Relaxed crystal structures

Zn2Mn3O8 (R-3m), relaxed in r2SCAN:
{"group": "R-3m", "cell": {"a": 5.763, "c": 14.037}, "sites": [["Zn", "6c", 0, 0, 0.3846], ["Mn", "9d", 0.5, 0, 0.5], ["O", "6c", 0, 0, 0.2404], ["O", "18h", 0.8195, 0.1805, 0.4303]]}

Ba2MnSnO6 (R-3m), relaxed in r2SCAN:
{"group": "R-3m", "cell": {"a": 5.753, "c": 28.992}, "sites": [["Ba", "6c", 0, 0, 0.1217], ["Ba", "6c", 0, 0, 0.2871], ["Mn", "6c", 0, 0, 0.4083], ["Sn", "3a", 0, 0, 0], ["Sn", "3b", 0, 0, 0.5], ["O", "18h", 0.1509, 0.8491, 0.4518], ["O", "18h", 0.1634, 0.8366, 0.6258]]}

Tl2Mn(SeO3)2 (R-3m), relaxed in r2SCAN:
{"group": "R-3m", "cell": {"a": 5.66, "c": 19.44}, "sites": [["Tl", "6c", 0, 0, 0.1949], ["Mn", "3a", 0, 0, 0], ["Se", "6c", 0, 0, 0.3679], ["O", "18h", 0.158, 0.842, 0.5956]]}

Tl2Mn(TeO3)2 (R-3m), relaxed in r2SCAN:
{"group": "R-3m", "cell": {"a": 5.935, "c": 19.467}, "sites": [["Tl", "6c", 0, 0, 0.174], ["Mn", "3a", 0, 0, 0], ["Te", "6c", 0, 0, 0.3614], ["O", "18h", 0.1643, 0.8357, 0.5968]]}
